Relaxed crystal structures

Gd5Pt3 (P63/mcm), relaxed in r2SCAN:
{"group": "P6_3/mcm", "cell": {"a": 8.467, "c": 6.406}, "sites": [["Gd", "4d", "1/3", "2/3", 0], ["Gd", "6g", 0.2555, 0, 0.25], ["Pt", "6g", 0.6091, 0, 0.25]]}

Gd3Y2Pt2Sb (I-42m), relaxed in r2SCAN:
{"group": "I-42m", "cell": {"a": 7.855, "c": 13.535}, "sites": [["Gd", "4d", 0, 0.5, 0.25], ["Gd", "8i", 0.1578, 0.1578, 0.3879], ["Y", "8i", 0.1563, 0.1563, 0.1118], ["Sb", "4c", 0, 0.5, 0], ["Pt", "8i", 0.3625, 0.3625, 0.2506]]}

Gd3Y2Pt2Sb (I-42m), relaxed in PBE:
{"group": "I-42m", "cell": {"a": 7.867, "c": 13.604}, "sites": [["Gd", "4d", 0, 0.5, 0.25], ["Gd", "8i", 0.159, 0.159, 0.3886], ["Y", "8i", 0.1563, 0.1563, 0.1111], ["Sb", "4c", 0, 0.5, 0], ["Pt", "8i", 0.3626, 0.3626, 0.2499]]}

Ca2Gd3Pt2Sb (I-42m), relaxed in r2SCAN:
{"group": "I-42m", "cell": {"a": 7.801, "c": 14.079}, "sites": [["Gd", "4d", 0, 0.5, 0.25], ["Gd", "8i", 0.1579, 0.1579, 0.3843], ["Ca", "8i", 0.1617, 0.1617, 0.1117], ["Sb", "4c", 0, 0.5, 0], ["Pt", "8i", 0.3625, 0.3625, 0.2496]]}

Gd3Y2Pt2Pb (I-42m), relaxed in r2SCAN:
{"group": "I-42m", "cell": {"a": 7.802, "c": 14.059}, "sites": [["Gd", "4d", 0, 0.5, 0.25], ["Gd", "8i", 0.1596, 0.1596, 0.3848], ["Y", "8i", 0.1603, 0.1603, 0.1144], ["Pb", "4c", 0, 0.5, 0], ["Pt", "8i", 0.3636, 0.3636, 0.2509]]}

Gd3Y2Pt2In (I-42m), relaxed in r2SCAN:
{"group": "I-42m", "cell": {"a": 7.864, "c": 13.674}, "sites": [["Gd", "4d", 0, 0.5, 0.25], ["Gd", "8i", 0.1592, 0.1592, 0.3877], ["Y", "8i", 0.1598, 0.1598, 0.1131], ["In", "4c", 0, 0.5, 0], ["Pt", "8i", 0.3639, 0.3639, 0.2513]]}

Gd3Lu2Pt2Pb (I-42m), relaxed in r2SCAN:
{"group": "I-42m", "cell": {"a": 7.804, "c": 13.586}, "sites": [["Gd", "4d", 0, 0.5, 0.25], ["Gd", "8i", 0.1609, 0.1609, 0.3886], ["Lu", "8i", 0.1542, 0.1542, 0.1156], ["Pb", "4c", 0, 0.5, 0], ["Pt", "8i", 0.3636, 0.3636, 0.2509]]}

Gd3Y2Pt2Ge (I-42m), relaxed in r2SCAN:
{"group": "I-42m", "cell": {"a": 7.705, "c": 13.407}, "sites": [["Gd", "4d", 0, 0.5, 0.25], ["Gd", "8i", 0.162, 0.162, 0.3945], ["Y", "8i", 0.1602, 0.1602, 0.1072], ["Ge", "4c", 0, 0.5, 0], ["Pt", "8i", 0.3642, 0.3642, 0.2502]]}

GdPt (Pnma), relaxed in r2SCAN:
{"group": "Pnma", "cell": {"a": 7.174, "b": 4.492, "c": 5.612}, "sites": [["Gd", "4c", 0.1824, 0.25, 0.1409], ["Pt", "4c", 0.0441, 0.25, 0.6549]]}

Gd3Y2Pt2Pb (Fmm2), relaxed in r2SCAN:
{"group": "Fmm2", "cell": {"a": 11.225, "b": 11.18, "c": 13.623}, "sites": [["Y", "8b", 0.25, 0.25, 0.25], ["Y", "8d", 0.1596, 0, 0.1167], ["Gd", "8c", 0, 0.1594, 0.8874], ["Gd", "8d", 0.1594, 0, 0.3854], ["Gd", "8c", 0, 0.1594, 0.615], ["Pt", "8d", 0.3642, 0, 0.2502], ["Pt", "8c", 0, 0.3632, 0.7494], ["Pb", "8b", 0.25, 0.25, 0.0012]]}

Gd3Y2Pt2Pb (C2/m), relaxed in r2SCAN:
{"group": "C2/m", "cell": {"a": 8.542, "b": 15.177, "c": 6.541, "beta": 90.6}, "sites": [["Gd", "4i", 0.2302, 0, 0.2486], ["Gd", "8j", 0.1191, 0.1339, 0.7446], ["Y", "4g", 0, 0.3212, 0], ["Y", "4h", 0, 0.3332, 0.5], ["Pt", "8j", 0.1972, 0.1995, 0.2766], ["Pb", "4i", 0.3914, 0, 0.7627]]}
